Relaxed structures: CuAu(101) on PbF2(111) (fluorite structure)

The metal film is strained to fit the substrate, and the learned potential PET-MAD placed it. DFT then relaxed the substrate's upper half and the film's two nearest planes, with the rest of the film rigid.

The substrate's slab alone (42 F and 21 Pb atoms), relaxed in r2SCAN+rVV10:
63
Lattice="6.248 3.6073 0 -10.4134 10.8219 0 0 0 28.3024" pbc="T T F"
F -0.001 2.404 5.5
F 4.164 2.404 5.5
F -2.084 6.011 5.5
F 2.081 6.011 5.5
F -8.332 9.618 5.5
F -4.167 9.618 5.5
F -0.001 9.618 5.5
Pb 2.078 1.2 6.155
Pb -4.17 4.807 6.155
Pb -0.004 4.807 6.155
Pb 4.161 4.807 6.155
Pb -6.252 8.414 6.155
Pb -2.087 8.414 6.155
Pb -4.17 12.021 6.155
F -2.084 3.606 7.05
F 2.082 3.606 7.05
F 6.247 3.606 7.05
F -4.166 7.213 7.05
F -0.001 7.213 7.05
F -6.249 10.821 7.05
F -2.084 10.821 7.05
F 2.081 1.201 8.611
F -4.167 4.808 8.611
F -0.002 4.808 8.611
F 4.163 4.808 8.611
F -6.25 8.415 8.611
F -2.085 8.415 8.611
F -4.167 12.023 8.611
Pb 0 0 9.525
Pb -2.083 3.607 9.525
Pb 2.083 3.607 9.525
Pb -4.165 7.215 9.525
Pb 0 7.215 9.525
Pb -6.248 10.822 9.525
Pb -2.083 10.822 9.525
F -0.006 2.402 10.444
F -2.083 6.011 10.43
F 2.085 6.01 10.442
F -8.329 9.617 10.432
F -4.169 9.618 10.431
F -0.001 9.621 10.434
F -6.247 13.225 10.438
F -2.079 3.631 12.002
F 2.067 3.605 11.986
F -4.154 7.214 11.996
F -0.021 7.218 11.984
F -6.242 10.826 11.997
F -2.082 10.828 12
F -4.155 14.406 11.999
Pb 0.009 2.409 12.889
Pb -2.082 6.013 12.893
Pb 2.086 6.013 12.889
Pb -8.332 9.613 12.893
Pb -4.171 9.609 12.894
Pb -0.01 9.609 12.896
Pb -6.24 13.213 12.887
F 2.083 1.202 13.509
F -4.187 4.801 13.529
F 0.012 4.815 13.527
F 4.166 4.807 13.495
F -6.238 8.429 13.545
F -2.068 8.399 13.558
F -4.165 12.019 13.572

The strained film alone (32 Au and 32 Cu atoms), relaxed in r2SCAN+rVV10:
64
Lattice="6.248 3.6073 0 -10.4134 10.8219 0 0 0 28.3024" pbc="T T F"
Au -0.312 1.383 15.908
Au 3.08 5.434 15.909
Au 0.213 5.885 15.916
Au -2.65 6.329 15.932
Au -5.521 6.781 15.94
Au -2.146 10.847 15.924
Au -5 11.3 15.913
Au -7.859 11.75 15.909
Cu 4.239 2.999 15.97
Cu 1.376 3.453 15.976
Cu -1.481 3.896 15.97
Cu 1.892 7.951 15.955
Cu -0.972 8.401 15.959
Cu -3.841 8.856 15.985
Cu -6.711 9.313 15.96
Cu -3.32 13.378 15.97
Cu 1.049 0.778 18.106
Au 2.741 2.8 18.147
Au -0.122 3.251 18.147
Au -2.988 3.709 18.141
Cu 4.433 4.836 18.11
Cu 1.575 5.288 18.109
Cu -1.284 5.737 18.117
Cu -4.151 6.193 18.119
Au 0.399 7.775 18.148
Au -2.466 8.219 18.149
Au -5.334 8.673 18.148
Au -8.193 9.124 18.141
Cu -0.778 10.253 18.117
Cu -3.638 10.704 18.115
Cu -6.498 11.152 18.109
Au -4.81 13.176 18.148
Au -0.451 0.626 20.311
Cu 1.241 2.655 20.311
Cu -1.622 3.106 20.311
Au 2.934 4.684 20.311
Au 0.07 5.135 20.311
Au -2.794 5.586 20.311
Au -5.657 6.037 20.311
Cu 1.762 7.164 20.311
Cu -1.102 7.615 20.311
Cu -3.965 8.066 20.311
Cu -6.829 8.517 20.311
Au -2.273 10.095 20.311
Au -5.137 10.546 20.311
Au -8 10.997 20.311
Cu -3.445 12.575 20.311
Cu -6.308 13.026 20.311
Au 2.618 1.949 22.527
Au -0.246 2.4 22.527
Cu 4.31 3.978 22.527
Cu 1.446 4.429 22.527
Cu -1.417 4.88 22.527
Cu -4.281 5.331 22.527
Au 3.138 6.458 22.527
Au 0.275 6.909 22.527
Au -2.589 7.36 22.527
Au -5.453 7.811 22.527
Cu -0.897 9.389 22.527
Cu -3.76 9.84 22.527
Cu -6.624 10.291 22.527
Cu -9.488 10.742 22.527
Au -2.068 11.869 22.527
Au -4.932 12.32 22.527

The substrate's slab alone (42 F and 21 Pb atoms), relaxed in r2SCAN+rVV10:
63
Lattice="6.248 3.6073 0 -10.4134 10.8219 0 0 0 28.3024" pbc="T T F"
F -0.001 2.404 5.5
F 4.164 2.404 5.5
F -2.084 6.011 5.5
F 2.081 6.011 5.5
F -8.332 9.618 5.5
F -4.167 9.618 5.5
F -0.001 9.618 5.5
Pb 2.078 1.2 6.155
Pb -4.17 4.807 6.155
Pb -0.004 4.807 6.155
Pb 4.161 4.807 6.155
Pb -6.252 8.414 6.155
Pb -2.087 8.414 6.155
Pb -4.17 12.021 6.155
F -2.084 3.606 7.05
F 2.082 3.606 7.05
F 6.247 3.606 7.05
F -4.166 7.213 7.05
F -0.001 7.213 7.05
F -6.249 10.821 7.05
F -2.084 10.821 7.05
F 2.081 1.201 8.611
F -4.167 4.808 8.611
F -0.002 4.808 8.611
F 4.163 4.808 8.611
F -6.25 8.415 8.611
F -2.085 8.415 8.611
F -4.167 12.023 8.611
Pb 0 0 9.525
Pb -2.083 3.607 9.525
Pb 2.083 3.607 9.525
Pb -4.165 7.215 9.525
Pb 0 7.215 9.525
Pb -6.248 10.822 9.525
Pb -2.083 10.822 9.525
F -0.002 2.403 10.438
F 4.163 2.403 10.438
F -2.085 6.011 10.438
F 2.081 6.011 10.438
F -8.333 9.618 10.438
F -4.167 9.618 10.438
F -0.002 9.618 10.438
F -2.085 3.604 11.998
F 2.08 3.604 11.998
F 6.245 3.604 11.998
F -4.168 7.212 11.998
F -0.003 7.212 11.998
F -6.251 10.819 11.998
F -2.085 10.819 11.998
Pb -0.004 2.403 12.892
Pb 4.162 2.403 12.892
Pb -2.087 6.01 12.892
Pb 2.079 6.01 12.892
Pb -8.335 9.618 12.892
Pb -4.169 9.618 12.892
Pb -0.004 9.618 12.892
F 2.079 1.199 13.55
F -4.169 4.806 13.55
F -0.004 4.806 13.55
F 4.162 4.806 13.55
F -6.252 8.414 13.55
F -2.086 8.414 13.55
F -4.169 12.021 13.55

The strained film alone (32 Au and 32 Cu atoms), relaxed in r2SCAN+rVV10:
64
Lattice="6.248 3.6073 0 -10.4134 10.8219 0 0 0 28.3024" pbc="T T F"
Au -0.268 1.162 15.836
Au 3.116 5.22 15.836
Au 0.253 5.671 15.836
Au -2.611 6.122 15.836
Au -5.475 6.572 15.836
Au -2.09 10.631 15.836
Au -4.954 11.082 15.836
Au -7.818 11.532 15.836
Cu 4.279 2.782 15.9
Cu 1.416 3.232 15.9
Cu -1.448 3.683 15.9
Cu 1.936 7.742 15.9
Cu -0.927 8.192 15.9
Cu -3.791 8.643 15.9
Cu -6.655 9.094 15.9
Cu -3.27 13.152 15.9
Cu 4.479 4.612 18.031
Cu 1.615 5.063 18.031
Cu -1.248 5.514 18.031
Cu -4.112 5.965 18.031
Cu -0.728 10.023 18.031
Cu -3.591 10.474 18.031
Cu -6.455 10.925 18.031
Cu -9.319 11.376 18.031
Au 2.783 2.586 18.077
Au -0.08 3.037 18.077
Au -2.944 3.488 18.077
Au 0.44 7.546 18.077
Au -2.423 7.997 18.077
Au -5.287 8.448 18.077
Au -8.151 8.899 18.077
Au -4.766 12.957 18.077
Au -0.389 0.493 20.239
Cu 1.303 2.522 20.239
Cu -1.561 2.973 20.239
Au 2.995 4.551 20.239
Au 0.131 5.002 20.239
Au -2.732 5.453 20.239
Au -5.596 5.904 20.239
Cu 1.824 7.031 20.239
Cu -1.04 7.482 20.239
Cu -3.904 7.933 20.239
Cu -6.767 8.384 20.239
Au -2.212 9.962 20.239
Au -5.075 10.413 20.239
Au -7.939 10.864 20.239
Cu -3.383 12.442 20.239
Cu -6.247 12.893 20.239
Au 2.679 1.816 22.455
Au -0.184 2.267 22.455
Cu 4.371 3.845 22.455
Cu 1.508 4.296 22.455
Cu -1.356 4.747 22.455
Cu -4.22 5.198 22.455
Au 3.2 6.325 22.455
Au 0.336 6.776 22.455
Au -2.527 7.227 22.455
Au -5.391 7.678 22.455
Cu -0.835 9.256 22.455
Cu -3.699 9.707 22.455
Cu -6.563 10.158 22.455
Cu -9.426 10.609 22.455
Au -2.007 11.736 22.455
Au -4.87 12.187 22.455
